Relaxed structures from a DFT study of these cases:
- (cyclopentadienyl)tris(dimethylamido)hafnium adsorbed on a full inhibitor layer of methanethiol (bound by MeSH + OH* → CH3S* + H2O; 3.3 per nm²) on amorphous HfO2 with 6.7 OH per nm²
- the reaction [CH3S]* + HfCp(NMe2)3 → NMe2* + [CH3S]Hf(C5H5)(NMe2)2 (HfCp(NMe2)3 = (cyclopentadienyl)tris(dimethylamido)hafnium) at a full inhibitor layer of methanethiol (bound by MeSH + OH* → CH3S* + H2O; 3.3 per nm²) on amorphous HfO2 with 6.7 OH per nm²
- the reaction O-H* + HfCp(NMe2)3 → O-Hf(C5H5)(NMe2)2* + HNMe2 (HfCp(NMe2)3 = (cyclopentadienyl)tris(dimethylamido)hafnium) at a full inhibitor layer of methanethiol (bound by MeSH + OH* → CH3S* + H2O; 3.3 per nm²) on amorphous HfO2 with 6.7 OH per nm²
- (cyclopentadienyl)tris(dimethylamido)hafnium adsorbed on a full inhibitor layer of methanethiol (bound by MeSH + OH* → CH3S* + H2O; 3.3 per nm²), less one molecule per cell, on amorphous HfO2 with 6.7 OH per nm²
- the reaction O-H* + HfCp(NMe2)3 → O-Hf(C5H5)(NMe2)2* + HNMe2 (HfCp(NMe2)3 = (cyclopentadienyl)tris(dimethylamido)hafnium) at a full inhibitor layer of methanethiol (bound by MeSH + OH* → CH3S* + H2O; 3.3 per nm²), less one molecule per cell, on amorphous HfO2 with 6.7 OH per nm²
- the reaction [CH3S]* + HfCp(NMe2)3 → NMe2* + [CH3S]Hf(C5H5)(NMe2)2 (HfCp(NMe2)3 = (cyclopentadienyl)tris(dimethylamido)hafnium) at a full inhibitor layer of methanethiol (bound by MeSH + OH* → CH3S* + H2O; 3.3 per nm²), less one molecule per cell, on amorphous HfO2 with 6.7 OH per nm²

They can include metastable forms and reference structures, such as a clean host or a free molecule. Learned potentials proposed many of the starting structures, and made any amorphous part.

A slab (C14H43Hf29N3O60S3), relaxed in r2SCAN+rVV10 with the first 49 atoms held:
152
Lattice="11.0452 0 0 -0.3012 10.8186 0 0 0 32.5" pbc="T T F"
H 3.936 6.808 6
O 4.147 7.473 6.655
H 0.503 1.544 7.021
H 2.618 3.776 7.005
O 1.034 0.885 7.479
O 1.971 3.436 7.627
H 6.892 8.544 7.691
O 1.544 9.102 7.869
O 9.528 8.735 8.066
Hf 3.057 7.979 8.209
H 4.377 10.627 8.22
O 2.018 6.307 8.3
O 4.565 9.685 8.312
O 6.901 8.257 8.61
Hf -0.088 9.996 8.559
O 10.165 4.413 8.75
Hf 2.333 1.742 8.914
O 4.261 1.958 8.916
Hf 1.026 4.792 8.981
H 6.879 6.044 8.958
O 9.872 0.572 9.287
O 6.962 5.309 9.578
O 7.571 2.533 9.751
Hf 8.725 8.243 9.782
O 1.72 0.124 9.932
Hf 5.617 9.168 10.042
O 1.548 3.061 10.13
Hf 8.717 4.309 10.109
O 3.958 7.954 10.117
Hf 5.618 2.347 10.356
O 9.403 6.454 10.389
O 10.53 9.066 10.431
O 5.564 0.263 10.567
Hf 8.797 1.012 10.78
O 7.66 9.826 10.836
O 0.983 5.385 10.872
O 5.046 4.194 10.951
O 6.887 7.56 10.973
O 9.74 2.813 11.216
Hf 6.206 5.764 11.69
O 1.466 8.172 11.661
Hf 0.733 10.249 11.7
Hf -0.152 6.857 11.828
Hf 0.517 3.438 11.92
O 7.726 4.499 11.956
O 4.279 2.079 12.061
O 6.846 1.814 12.203
Hf 3.387 7.977 12.179
O 5.192 9.052 12.168
O 9.973 0.192 12.259
O 1.008 1.502 12.362
O 4.185 6.154 12.363
O 10.284 5.032 12.611
O 2.8 10.188 12.586
Hf 5.135 0.317 12.679
Hf 7.384 8.706 12.739
Hf 4.025 3.963 12.802
O 9.402 8.125 12.796
O 2.041 4.135 13.181
O 6.861 6.85 13.389
O 6.665 10.446 13.531
Hf 7.384 3.185 13.601
O 5.774 4.392 13.624
O 0.424 9.893 13.714
O 0.385 6.854 13.914
Hf 10.781 1.072 13.996
O 8.842 1.79 14.278
O -0.021 3.145 14.268
O 3.026 8.073 14.253
O 3.791 2.774 14.53
O 4.418 0.163 14.637
Hf 10.272 5.126 14.594
Hf 10.127 8.601 14.748
Hf 2.224 10.093 14.736
O 8.283 4.731 14.794
O 7.896 8.705 14.923
O 6.466 1.924 15.047
H 4.822 7.568 14.996
Hf 7.886 0.242 15.143
O 1.578 1.164 15.067
Hf 1.936 3.33 15.142
Hf 7.47 6.635 15.285
O 3.307 5.219 15.404
Hf 1.889 6.829 15.412
O 9.58 10.533 15.353
O 9.492 6.823 15.618
O 5.419 7.191 15.665
O 0.908 8.592 15.841
O 0.832 5.04 15.85
Hf 4.632 1.72 15.989
O 5.334 3.608 16.835
H 6.295 3.656 16.759
Hf 4.612 5.625 16.819
O 2.865 2.679 16.94
H 9.993 3.764 17.003
O 6.755 5.85 17.105
O 3.076 7.122 17.13
S 3.111 10.401 17.215
S 6.728 0.486 17.382
H 3.202 8.051 17.401
H 1.365 0.76 17.648
H 9.936 2.122 17.672
H 2.999 3.251 17.718
H 5.963 8.955 17.719
H 8.508 3.163 17.756
C 9.6 3.16 17.836
H 7.212 5.669 17.983
H 0.974 9.869 18.148
C 1.591 10.766 18.143
H 8.434 7.513 18.153
H 0.913 4.292 18.44
H 9.732 6.343 18.415
C 6.289 9.778 18.355
H 7.258 9.551 18.795
C 8.938 6.901 18.916
H 0.844 2.636 19.053
N 10.051 3.684 19.106
S 3.939 4.912 19.131
H 5.558 9.938 19.145
H 2.152 0.238 19.16
H 6.202 2.849 19.191
C 0.451 3.651 19.204
H 2.018 6.369 19.428
H 6.358 7.343 19.431
N 7.994 5.998 19.574
H 9.395 7.61 19.623
H 8.264 1.224 19.772
C 2.967 6.219 19.941
H 3.518 7.159 19.948
C 6.705 2.768 20.143
H 0.783 3.996 20.184
C 6.935 6.795 20.189
C 7.781 1.902 20.459
Hf 8.689 4.218 20.507
H 6.231 6.165 20.729
H 10.63 6.198 20.678
H 7.345 7.542 20.886
H 2.781 5.912 20.969
C 6.382 3.505 21.31
H 5.58 4.221 21.381
C 10.684 5.947 21.741
C 8.129 2.117 21.813
H 0.695 5.746 21.966
N 9.857 4.794 22.065
H 8.932 1.625 22.342
C 7.259 3.103 22.338
H 10.388 6.839 22.311
H 7.269 3.492 23.344
C 10.082 4.402 23.437
H 0.1 4.184 23.612
H 9.514 3.511 23.694
H 9.801 5.202 24.139

A slab (C3H20Hf28O60S3), relaxed in r2SCAN+rVV10 with the first 49 atoms held:
114
Lattice="11.0452 0 0 -0.3012 10.8186 0 0 0 27.5" pbc="T T F"
H 3.936 6.808 6
O 4.147 7.473 6.655
H 0.503 1.544 7.021
H 2.618 3.776 7.005
O 1.034 0.885 7.479
O 1.971 3.436 7.627
H 6.892 8.544 7.691
O 1.544 9.102 7.869
O 9.528 8.735 8.066
Hf 3.057 7.979 8.209
H 4.377 10.627 8.22
O 2.018 6.307 8.3
O 4.565 9.685 8.312
O 6.901 8.257 8.61
Hf -0.088 9.996 8.559
O 10.165 4.413 8.75
Hf 2.333 1.742 8.914
O 4.261 1.958 8.916
Hf 1.026 4.792 8.981
H 6.879 6.044 8.958
O 9.872 0.572 9.287
O 6.962 5.309 9.578
O 7.571 2.533 9.751
Hf 8.725 8.243 9.782
O 1.72 0.124 9.932
Hf 5.617 9.168 10.042
O 1.548 3.061 10.13
Hf 8.717 4.309 10.109
O 3.958 7.954 10.117
Hf 5.618 2.347 10.356
O 9.403 6.454 10.389
O 10.53 9.066 10.431
O 5.564 0.263 10.567
Hf 8.797 1.012 10.78
O 7.66 9.826 10.836
O 0.983 5.385 10.872
O 5.046 4.194 10.951
O 6.887 7.56 10.973
O 9.74 2.813 11.215
Hf 6.206 5.764 11.69
O 1.466 8.172 11.661
Hf 0.733 10.249 11.7
Hf -0.152 6.857 11.828
Hf 0.517 3.438 11.92
O 7.726 4.499 11.956
O 4.279 2.079 12.061
O 6.846 1.814 12.203
Hf 3.387 7.977 12.179
O 5.192 9.052 12.168
O 9.972 0.189 12.258
O 1.006 1.501 12.361
O 4.186 6.155 12.367
O 10.284 5.033 12.615
O 2.802 10.187 12.587
Hf 5.129 0.316 12.68
Hf 7.385 8.718 12.733
Hf 4.027 3.961 12.806
O 9.402 8.122 12.798
O 2.042 4.131 13.183
O 6.859 6.856 13.382
O 6.661 10.45 13.534
Hf 7.388 3.183 13.595
O 5.779 4.396 13.624
O 0.425 9.893 13.714
O 0.385 6.852 13.918
Hf 10.78 1.072 13.994
O 8.842 1.791 14.274
O -0.023 3.144 14.269
O 3.028 8.07 14.258
O 3.793 2.768 14.531
O 4.421 0.161 14.642
Hf 10.276 5.126 14.599
Hf 10.129 8.604 14.749
Hf 2.224 10.092 14.741
O 8.283 4.728 14.821
O 7.893 8.707 14.913
H 4.83 7.591 15.049
Hf 7.881 0.249 15.149
O 1.577 1.164 15.063
O 6.471 1.93 15.051
Hf 1.939 3.324 15.146
Hf 7.473 6.652 15.261
O 9.576 10.533 15.347
O 3.304 5.218 15.403
Hf 1.885 6.828 15.416
O 9.489 6.828 15.624
O 5.433 7.188 15.699
O 0.91 8.593 15.841
O 0.825 5.031 15.858
Hf 4.632 1.713 15.999
H 6.31 3.6 16.583
O 5.37 3.616 16.798
Hf 4.603 5.603 16.822
O 2.88 2.684 16.939
O 6.769 5.889 17.117
O 3.073 7.106 17.134
S 3.109 10.407 17.211
S 6.747 0.461 17.407
H 3.195 8.025 17.435
H 5.881 8.927 17.591
H 1.363 0.766 17.658
H 3.035 3.257 17.721
H 7.271 5.306 17.693
H 1 9.89 18.213
C 1.608 10.792 18.163
C 6.3 9.676 18.262
H 7.287 9.368 18.602
S 3.93 4.835 19.113
H 5.641 9.805 19.117
H 2.194 0.296 19.162
H 1.813 6.022 19.203
C 2.685 5.944 19.848
H 3.103 6.937 20.004
H 2.395 5.525 20.809

A slab (C3H20Hf28O60S3), relaxed in r2SCAN+rVV10 with the first 49 atoms held:
114
Lattice="11.0452 0 0 -0.3012 10.8186 0 0 0 27.5" pbc="T T F"
H 3.936 6.808 6
O 4.147 7.473 6.655
H 0.503 1.544 7.021
H 2.618 3.776 7.005
O 1.034 0.885 7.479
O 1.971 3.436 7.627
H 6.892 8.544 7.691
O 1.544 9.102 7.869
O 9.528 8.735 8.066
Hf 3.057 7.979 8.209
H 4.377 10.627 8.22
O 2.018 6.307 8.3
O 4.565 9.685 8.312
O 6.901 8.257 8.61
Hf -0.088 9.996 8.559
O 10.165 4.413 8.75
Hf 2.333 1.742 8.914
O 4.261 1.958 8.916
Hf 1.026 4.792 8.981
H 6.879 6.044 8.958
O 9.872 0.572 9.287
O 6.962 5.309 9.578
O 7.571 2.533 9.751
Hf 8.725 8.243 9.782
O 1.72 0.124 9.932
Hf 5.617 9.168 10.042
O 1.548 3.061 10.13
Hf 8.717 4.309 10.109
O 3.958 7.954 10.117
Hf 5.618 2.347 10.356
O 9.403 6.454 10.389
O 10.53 9.066 10.431
O 5.564 0.263 10.567
Hf 8.797 1.012 10.78
O 7.66 9.826 10.836
O 0.983 5.385 10.872
O 5.046 4.194 10.951
O 6.887 7.56 10.973
O 9.74 2.813 11.215
Hf 6.206 5.764 11.69
O 1.466 8.172 11.661
Hf 0.733 10.249 11.7
Hf -0.152 6.857 11.828
Hf 0.517 3.438 11.92
O 7.726 4.499 11.956
O 4.279 2.079 12.061
O 6.846 1.814 12.203
Hf 3.387 7.977 12.179
O 5.192 9.052 12.168
O 9.972 0.189 12.258
O 1.007 1.501 12.361
O 4.186 6.154 12.366
O 10.284 5.033 12.614
O 2.803 10.187 12.588
Hf 5.128 0.315 12.68
Hf 7.385 8.718 12.733
Hf 4.027 3.961 12.806
O 9.402 8.123 12.799
O 2.042 4.132 13.183
O 6.86 6.856 13.381
O 6.66 10.45 13.534
Hf 7.388 3.183 13.595
O 5.778 4.395 13.624
O 0.426 9.893 13.714
O 0.385 6.852 13.919
Hf 10.78 1.072 13.995
O 8.842 1.792 14.274
O -0.022 3.144 14.269
O 3.028 8.069 14.259
O 3.792 2.768 14.531
O 4.42 0.162 14.643
Hf 10.275 5.126 14.599
Hf 10.129 8.605 14.749
Hf 2.224 10.092 14.743
O 8.283 4.728 14.82
O 7.893 8.707 14.913
H 4.829 7.585 15.046
Hf 7.881 0.25 15.149
O 1.577 1.164 15.063
O 6.471 1.93 15.051
Hf 1.938 3.326 15.146
Hf 7.474 6.652 15.261
O 9.576 10.533 15.346
O 3.302 5.217 15.405
Hf 1.885 6.827 15.418
O 9.49 6.829 15.624
O 5.432 7.186 15.697
O 0.911 8.594 15.841
O 0.823 5.032 15.858
Hf 4.633 1.714 15.999
H 6.312 3.603 16.593
O 5.369 3.616 16.798
Hf 4.605 5.604 16.823
O 2.88 2.687 16.942
O 6.771 5.891 17.116
O 3.073 7.106 17.136
S 3.111 10.41 17.212
S 6.75 0.457 17.407
H 3.194 8.025 17.436
H 1.347 0.746 17.64
H 5.853 8.931 17.585
H 3.027 3.255 17.726
H 7.274 5.319 17.701
C 6.304 9.666 18.25
H 1.017 9.887 18.241
C 1.61 10.796 18.162
H 7.296 9.338 18.556
S 3.963 4.851 19.124
H 5.675 9.795 19.127
H 2.195 0.333 19.151
H 1.88 6.086 19.295
C 2.784 6.006 19.894
H 3.23 6.993 20.001
H 2.537 5.62 20.881

A slab (C14H43Hf29N3O60S3), relaxed in r2SCAN+rVV10 with the first 49 atoms held:
152
Lattice="11.0452 0 0 -0.3012 10.8186 0 0 0 32.5" pbc="T T F"
H 3.936 6.808 6
O 4.147 7.473 6.655
H 0.503 1.544 7.021
H 2.618 3.776 7.005
O 1.034 0.885 7.479
O 1.971 3.436 7.627
H 6.892 8.544 7.691
O 1.544 9.102 7.869
O 9.528 8.735 8.066
Hf 3.057 7.979 8.209
H 4.377 10.627 8.22
O 2.018 6.307 8.3
O 4.565 9.685 8.312
O 6.901 8.257 8.61
Hf -0.088 9.996 8.559
O 10.165 4.413 8.75
Hf 2.333 1.742 8.914
O 4.261 1.958 8.916
Hf 1.026 4.792 8.981
H 6.879 6.044 8.958
O 9.872 0.572 9.287
O 6.962 5.309 9.578
O 7.571 2.533 9.751
Hf 8.725 8.243 9.782
O 1.72 0.124 9.932
Hf 5.617 9.168 10.042
O 1.548 3.061 10.13
Hf 8.717 4.309 10.109
O 3.958 7.954 10.117
Hf 5.618 2.347 10.356
O 9.403 6.454 10.389
O 10.53 9.066 10.431
O 5.564 0.263 10.567
Hf 8.797 1.012 10.78
O 7.66 9.826 10.836
O 0.983 5.385 10.872
O 5.046 4.194 10.951
O 6.887 7.56 10.973
O 9.74 2.813 11.216
Hf 6.206 5.764 11.69
O 1.466 8.172 11.661
Hf 0.733 10.249 11.7
Hf -0.152 6.857 11.828
Hf 0.517 3.438 11.92
O 7.726 4.499 11.956
O 4.279 2.079 12.061
O 6.846 1.814 12.203
Hf 3.387 7.977 12.179
O 5.192 9.052 12.168
O 9.969 0.19 12.258
O 1.006 1.501 12.367
O 4.177 6.151 12.362
O 10.284 5.033 12.593
O 2.795 10.192 12.589
Hf 5.136 0.32 12.688
Hf 4.018 3.968 12.797
O 9.397 8.115 12.8
Hf 7.378 8.698 12.754
O 2.032 4.148 13.184
O 6.837 6.85 13.411
Hf 7.369 3.177 13.595
O 5.767 4.388 13.623
O 6.662 10.441 13.561
O 0.409 9.893 13.715
O 0.385 6.859 13.912
Hf 10.76 1.064 13.991
O 8.813 1.76 14.296
O -0.046 3.138 14.253
O 3.031 8.083 14.254
O 3.773 2.787 14.525
O 4.41 0.16 14.647
Hf 10.288 5.131 14.567
O 8.295 4.732 14.736
Hf 2.213 10.092 14.734
Hf 10.121 8.598 14.751
O 7.906 8.699 14.92
O 6.435 1.909 15.028
O 1.559 1.165 15.065
Hf 1.919 3.319 15.13
Hf 7.865 0.229 15.187
H 4.904 7.689 15.153
Hf 7.483 6.601 15.309
O 3.332 5.244 15.434
Hf 1.909 6.831 15.415
O 9.568 10.535 15.367
O 9.497 6.803 15.623
O 0.845 5.031 15.82
O 5.495 7.245 15.785
O 0.905 8.594 15.839
Hf 4.604 1.735 15.997
H 8.961 3.436 16.369
O 5.25 3.625 16.843
H 6.214 3.677 16.839
Hf 4.644 5.653 16.837
O 2.802 2.684 16.948
O 6.889 5.638 17.101
O 3.112 7.192 17.088
H 9.962 2.203 17.162
S 3.113 10.416 17.206
C 9.548 3.216 17.259
H 3.256 8.13 17.324
H 7.101 8.253 17.346
H 10.38 3.92 17.352
S 6.69 0.809 17.455
H 10.574 6.654 17.561
H 1.32 0.686 17.657
H 2.943 3.293 17.693
H 9.504 9.342 17.83
C 1.611 10.753 18.176
H 7.904 2.7 18.279
C 7.644 8.216 18.281
H 1.047 9.824 18.259
N 8.694 3.333 18.449
H 0.758 5.804 18.53
C -0.116 6.471 18.575
C 8.834 8.904 18.562
H 5.486 9.869 18.832
Hf 7.937 5.593 18.905
H 0.219 7.436 18.984
C 6.077 10.76 19.015
S 3.862 5.064 19.138
H 2.192 0.298 19.163
H 2.606 7.134 19.346
H 6.186 3.104 19.367
N 9.878 5.908 19.393
H 9.583 1.689 19.455
C 7.078 7.78 19.525
H 7.018 10.498 19.493
H 5.811 0.631 19.64
C 9.441 2.765 19.594
H 10.416 3.249 19.639
H 6.049 7.464 19.671
C 3.125 6.468 20.029
C 9.022 8.916 19.955
C 6.346 3.413 20.403
H 8.914 2.955 20.524
N 7.056 4.677 20.494
C 7.956 8.236 20.549
H 9.878 9.325 20.475
H 3.908 7.014 20.556
H 5.349 3.494 20.848
H 0.2 5.097 20.787
C 10.354 5.743 20.753
H 2.419 6.079 20.761
H 6.885 2.609 20.929
H 10.636 6.714 21.187
H 9.594 5.292 21.393
H 7.814 8.096 21.611
C 6.967 5.175 21.851
H 7.55 6.085 21.979
H 5.923 5.391 22.126
H 7.343 4.431 22.57

A slab (C12H36Hf29N2O60S3), relaxed in r2SCAN+rVV10 with the first 49 atoms held:
142
Lattice="11.0452 0 0 -0.3012 10.8186 0 0 0 32.5" pbc="T T F"
H 3.936 6.808 6
O 4.147 7.473 6.655
H 0.503 1.544 7.021
H 2.618 3.776 7.005
O 1.034 0.885 7.479
O 1.971 3.436 7.627
H 6.892 8.544 7.691
O 1.544 9.102 7.869
O 9.528 8.735 8.066
Hf 3.057 7.979 8.209
H 4.377 10.627 8.22
O 2.018 6.307 8.3
O 4.565 9.685 8.312
O 6.901 8.257 8.61
Hf -0.088 9.996 8.559
O 10.165 4.413 8.75
Hf 2.333 1.742 8.914
O 4.261 1.958 8.916
Hf 1.026 4.792 8.981
H 6.879 6.044 8.958
O 9.872 0.572 9.287
O 6.962 5.309 9.578
O 7.571 2.533 9.751
Hf 8.725 8.243 9.782
O 1.72 0.124 9.932
Hf 5.617 9.168 10.042
O 1.548 3.061 10.13
Hf 8.717 4.309 10.109
O 3.958 7.954 10.117
Hf 5.618 2.347 10.356
O 9.403 6.454 10.389
O 10.53 9.066 10.431
O 5.564 0.263 10.567
Hf 8.797 1.012 10.78
O 7.66 9.826 10.836
O 0.983 5.385 10.872
O 5.046 4.194 10.951
O 6.887 7.56 10.973
O 9.74 2.813 11.216
Hf 6.206 5.764 11.69
O 1.466 8.172 11.661
Hf 0.733 10.249 11.7
Hf -0.152 6.857 11.828
Hf 0.517 3.438 11.92
O 7.726 4.499 11.956
O 4.279 2.079 12.061
O 6.846 1.814 12.203
Hf 3.387 7.977 12.179
O 5.192 9.052 12.168
O 9.966 0.192 12.262
O 1.003 1.5 12.368
O 4.181 6.153 12.362
O 10.286 5.035 12.612
O 2.794 10.188 12.593
Hf 5.146 0.328 12.692
Hf 7.381 8.705 12.742
Hf 4.019 3.969 12.799
O 9.399 8.122 12.797
O 2.032 4.141 13.181
O 6.853 6.849 13.384
O 6.677 10.444 13.547
Hf 7.376 3.18 13.6
O 5.773 4.395 13.621
O 0.411 9.895 13.713
O 0.387 6.856 13.921
Hf 10.766 1.063 13.998
O 8.82 1.76 14.299
O -0.04 3.133 14.259
O 3.027 8.071 14.257
O 3.773 2.781 14.514
O 4.411 0.15 14.649
Hf 10.275 5.121 14.595
Hf 10.121 8.599 14.741
Hf 2.215 10.088 14.736
O 8.294 4.706 14.791
O 7.894 8.701 14.93
O 6.421 1.875 14.972
H 4.849 7.653 15.04
O 1.567 1.158 15.072
Hf 1.923 3.314 15.131
Hf 7.864 0.237 15.18
Hf 7.471 6.609 15.275
O 3.319 5.244 15.398
Hf 1.894 6.826 15.414
O 9.563 10.526 15.372
O 9.485 6.822 15.606
O 5.45 7.245 15.688
O 0.836 5.015 15.839
O 0.915 8.605 15.835
Hf 4.619 1.733 15.981
O 5.313 3.662 16.73
H 6.275 3.653 16.807
Hf 4.649 5.654 16.785
O 2.847 2.683 16.939
O 6.842 5.796 17.092
O 3.091 7.135 17.132
S 3.158 10.39 17.212
H 3.21 8.074 17.373
S 6.727 0.901 17.451
H 3.015 3.29 17.686
H 8.149 8.927 17.718
H 0.522 6.398 17.774
H 1.516 0.823 17.856
H 10.317 7.638 17.86
H 5.608 8.215 18.125
H 0.998 9.886 18.105
C 1.681 10.728 18.218
C 10.763 6.805 18.399
H 7.754 3.65 18.509
H 0.24 4.279 18.599
C 7.749 8.516 18.635
N 9.799 5.773 18.713
Hf 7.781 6.09 18.904
C 6.4 8.136 18.858
C 6.378 0.281 19.122
S 4.001 4.872 19.092
H 5.325 10.318 19.074
H 2.273 0.027 19.261
H 6.267 3.133 19.308
C 10.502 4.635 19.286
H 0.201 7.202 19.307
C 7.282 3.5 19.498
H 9.829 3.804 19.491
H 6.98 10.732 19.6
H 5.978 1.124 19.68
H 1.959 5.996 19.718
H 3.32 7.116 19.756
C 8.462 8.308 19.841
H 7.873 2.706 19.977
C 3.005 6.1 19.988
H 9.512 8.497 19.998
H -0.049 4.9 20.234
C 6.289 7.672 20.183
N 7.266 4.723 20.27
H 5.402 7.264 20.641
C 7.567 7.771 20.788
H 3.118 5.92 21.058
H 5.612 4.173 21.437
C 6.641 4.543 21.552
H 7.822 7.465 21.791
H 6.607 5.485 22.099
H 7.194 3.816 22.163

A slab (C3H20Hf28O60S3), relaxed in r2SCAN+rVV10 with the first 49 atoms held:
114
Lattice="11.0452 0 0 -0.3012 10.8186 0 0 0 27.5" pbc="T T F"
H 3.936 6.808 6
O 4.147 7.473 6.655
H 0.503 1.544 7.021
H 2.618 3.776 7.005
O 1.034 0.885 7.479
O 1.971 3.436 7.627
H 6.892 8.544 7.691
O 1.544 9.102 7.869
O 9.528 8.735 8.066
Hf 3.057 7.979 8.209
H 4.377 10.627 8.22
O 2.018 6.307 8.3
O 4.565 9.685 8.312
O 6.901 8.257 8.61
Hf -0.088 9.996 8.559
O 10.165 4.413 8.75
Hf 2.333 1.742 8.914
O 4.261 1.958 8.916
Hf 1.026 4.792 8.981
H 6.879 6.044 8.958
O 9.872 0.572 9.287
O 6.962 5.309 9.578
O 7.571 2.533 9.751
Hf 8.725 8.243 9.782
O 1.72 0.124 9.932
Hf 5.617 9.168 10.042
O 1.548 3.061 10.13
Hf 8.717 4.309 10.109
O 3.958 7.954 10.117
Hf 5.618 2.347 10.356
O 9.403 6.454 10.389
O 10.53 9.066 10.431
O 5.564 0.263 10.567
Hf 8.797 1.012 10.78
O 7.66 9.826 10.836
O 0.983 5.385 10.872
O 5.046 4.194 10.951
O 6.887 7.56 10.973
O 9.74 2.813 11.215
Hf 6.206 5.764 11.69
O 1.466 8.172 11.661
Hf 0.733 10.249 11.7
Hf -0.152 6.857 11.828
Hf 0.517 3.438 11.92
O 7.726 4.499 11.956
O 4.279 2.079 12.061
O 6.846 1.814 12.203
Hf 3.387 7.977 12.179
O 5.192 9.052 12.168
O 9.972 0.189 12.258
O 1.007 1.501 12.361
O 4.185 6.153 12.363
O 10.284 5.033 12.614
O 2.802 10.186 12.589
Hf 5.131 0.316 12.68
Hf 7.385 8.718 12.733
Hf 4.027 3.962 12.805
O 9.402 8.122 12.798
O 2.042 4.132 13.183
O 6.861 6.856 13.381
O 6.661 10.45 13.534
Hf 7.388 3.183 13.596
O 5.779 4.395 13.623
O 0.425 9.893 13.714
O 0.385 6.852 13.918
Hf 10.78 1.072 13.994
O 8.842 1.79 14.275
O -0.023 3.144 14.268
O 3.028 8.068 14.259
O 3.792 2.769 14.531
O 4.421 0.163 14.641
Hf 10.275 5.126 14.598
Hf 10.129 8.604 14.749
Hf 2.224 10.092 14.741
O 8.283 4.727 14.82
O 7.894 8.707 14.913
H 4.828 7.578 15.039
O 1.577 1.165 15.063
O 6.47 1.928 15.05
Hf 1.938 3.327 15.145
Hf 7.883 0.247 15.151
Hf 7.474 6.652 15.26
O 9.577 10.533 15.347
O 3.3 5.218 15.405
Hf 1.884 6.828 15.418
O 9.49 6.828 15.623
O 5.432 7.186 15.694
O 0.91 8.594 15.841
O 0.822 5.032 15.858
Hf 4.634 1.716 15.996
H 6.313 3.612 16.608
O 5.367 3.619 16.794
Hf 4.604 5.606 16.822
O 2.88 2.69 16.94
O 6.771 5.897 17.118
O 3.07 7.103 17.139
S 3.107 10.41 17.213
S 6.745 0.462 17.405
H 3.193 8.024 17.437
H 5.944 8.914 17.612
H 1.376 0.792 17.668
H 3.024 3.253 17.729
H 7.272 5.339 17.717
H 0.98 9.904 18.176
C 1.603 10.796 18.157
C 6.298 9.693 18.287
H 7.271 9.427 18.695
S 3.981 4.843 19.126
H 5.583 9.821 19.096
H 2.182 0.27 19.168
H 1.929 6.131 19.342
C 2.838 6.013 19.928
H 3.313 6.985 20.051
H 2.592 5.613 20.911
